Relaxed structures: FrLiZnPo2

Films of FrLiZnPo2 with (100) faces were cut to different thicknesses. Each has the bulk's composition, and bare surfaces. The in-plane lattice was held at the bulk's, and all atoms relaxed.

The (100) surface of FrLiZnPo2 (I-4m2), 4.6 Å film, relaxed in HSE06:
10
Lattice="4.6356 0 0 0 16.2641 0 0 0 15.2818" pbc="T T F"
Po 2.318 2.587 4.717
Li 0 3.97 5.126
Zn 2.318 4.209 6.794
Fr 0 0.318 6.95
Po 2.318 13.311 7.413
Po 0 5.179 7.868
Fr 2.318 8.45 8.332
Zn 0 12.341 8.488
Li 2.318 12.102 10.156
Po 0 10.719 10.564

The (100) surface of FrLiZnPo2 (I-4m2), 4.6 Å film, relaxed in PBEsol:
10
Lattice="4.5667 0 0 0 15.85 0 0 0 15.2818" pbc="T T F"
Po 2.283 2.535 4.773
Li 0 3.965 5.252
Zn 2.283 4.048 6.907
Fr 0 0.327 6.996
Po 2.283 12.9 7.243
Po 0 4.975 8.039
Fr 2.283 8.252 8.286
Zn 0 11.973 8.375
Li 2.283 11.89 10.03
Po 0 10.46 10.509

The (100) surface of FrLiZnPo2 (I-4m2), 4.6 Å film, relaxed in r2SCAN:
10
Lattice="4.6297 0 0 0 16.2612 0 0 0 15.2818" pbc="T T F"
Po 2.315 2.568 4.728
Li 0 3.981 5.119
Zn 2.315 4.192 6.79
Fr 0 0.36 7.061
Po 2.315 13.29 7.409
Po 0 5.159 7.873
Fr 2.315 8.491 8.221
Zn 0 12.323 8.492
Li 2.315 12.112 10.163
Po 0 10.699 10.554

The (100) surface of FrLiZnPo2 (I-4m2), 6.8 Å film, relaxed in HSE06:
15
Lattice="4.6356 0 0 0 16.2641 0 0 0 17.5636" pbc="T T F"
Po 2.318 13.46 6.205
Po 2.318 2.852 6.368
Fr 2.318 7.83 6.358
Li 0 4.074 6.778
Zn 0 12.34 6.974
Fr 0 0.405 8.782
Zn 2.318 4.029 8.782
Po 0 6.034 8.782
Po 0 10.251 8.782
Li 2.318 12.017 8.782
Zn 0 12.34 10.59
Li 0 4.074 10.785
Po 2.318 2.852 11.196
Fr 2.318 7.83 11.205
Po 2.318 13.46 11.358

The (100) surface of FrLiZnPo2 (I-4m2), 6.8 Å film, relaxed in PBEsol:
15
Lattice="4.5667 0 0 0 15.85 0 0 0 17.5636" pbc="T T F"
Po 2.283 13.186 6.249
Po 2.283 2.692 6.398
Fr 2.283 7.671 6.375
Li 0 3.958 6.798
Zn 0 12.068 7.052
Fr 0 0.331 8.782
Zn 2.283 3.897 8.782
Po 0 5.902 8.782
Po 0 9.938 8.782
Li 2.283 11.732 8.782
Zn 0 12.068 10.512
Li 0 3.958 10.765
Po 2.283 2.692 11.166
Fr 2.283 7.671 11.189
Po 2.283 13.186 11.315

The (100) surface of FrLiZnPo2 (I-4m2), 6.8 Å film, relaxed in r2SCAN:
15
Lattice="4.6297 0 0 0 16.2612 0 0 0 17.5636" pbc="T T F"
Po 2.315 13.47 6.209
Fr 2.315 7.86 6.344
Po 2.315 2.819 6.383
Li 0 4.058 6.789
Zn 0 12.364 7.001
Fr 0 0.356 8.782
Zn 2.315 4.014 8.782
Po 0 6.027 8.782
Po 0 10.264 8.782
Li 2.315 12.026 8.782
Zn 0 12.364 10.563
Li 0 4.058 10.774
Po 2.315 2.819 11.181
Fr 2.315 7.86 11.22
Po 2.315 13.47 11.355

The (100) surface of FrLiZnPo2 (I-4m2), 9.1 Å film, relaxed in HSE06:
20
Lattice="4.6356 0 0 0 16.2641 0 0 0 19.8454" pbc="T T F"
Po 2.318 12.958 6.048
Po 2.318 2.926 6.183
Li 0 4.184 6.654
Fr 2.318 8.35 6.797
Zn 0 12.047 7.112
Fr 0 0.043 7.767
Zn 2.318 4.269 8.51
Po 0 5.939 8.909
Li 2.318 12.063 8.954
Po 0 10.41 9.244
Po 2.318 2.278 10.601
Li 0 3.931 10.892
Po 2.318 14.071 10.937
Zn 0 12.401 11.335
Fr 2.318 8.175 12.078
Zn 2.318 3.915 12.733
Fr 0 0.218 13.049
Li 2.318 12.316 13.192
Po 0 11.058 13.662
Po 0 4.826 13.798

The (100) surface of FrLiZnPo2 (I-4m2), 9.1 Å film, relaxed in PBEsol:
20
Lattice="4.5667 0 0 0 15.85 0 0 0 19.8454" pbc="T T F"
Po 2.283 12.589 6.092
Po 2.283 2.817 6.271
Li 0 4.121 6.738
Fr 2.283 8.203 6.787
Zn 0 11.673 7.173
Fr 0 15.819 7.86
Zn 2.283 4.212 8.552
Po 0 5.893 8.951
Li 2.283 11.763 8.983
Po 0 10.087 9.315
Po 2.283 2.162 10.531
Li 0 3.838 10.862
Po 2.283 13.818 10.895
Zn 0 12.137 11.293
Fr 2.283 7.894 11.985
Zn 2.283 3.748 12.672
Fr 0 0.278 13.058
Li 2.283 12.046 13.108
Po 0 10.742 13.574
Po 0 4.664 13.753

The (100) surface of FrLiZnPo2 (I-4m2), 9.1 Å film, relaxed in r2SCAN:
20
Lattice="4.6297 0 0 0 16.2612 0 0 0 19.8454" pbc="T T F"
Po 2.315 12.927 6.049
Po 2.315 2.914 6.211
Li 0 4.189 6.668
Fr 2.315 8.383 6.755
Zn 0 12.024 7.123
Fr 0 16.255 7.833
Zn 2.315 4.288 8.511
Po 0 5.965 8.908
Li 2.315 12.074 8.962
Po 0 10.417 9.263
Po 2.315 2.286 10.582
Li 0 3.944 10.883
Po 2.315 14.095 10.938
Zn 0 12.419 11.334
Fr 2.315 8.124 12.012
Zn 2.315 3.893 12.722
Fr 0 0.253 13.09
Li 2.315 12.319 13.177
Po 0 11.045 13.634
Po 0 4.797 13.796
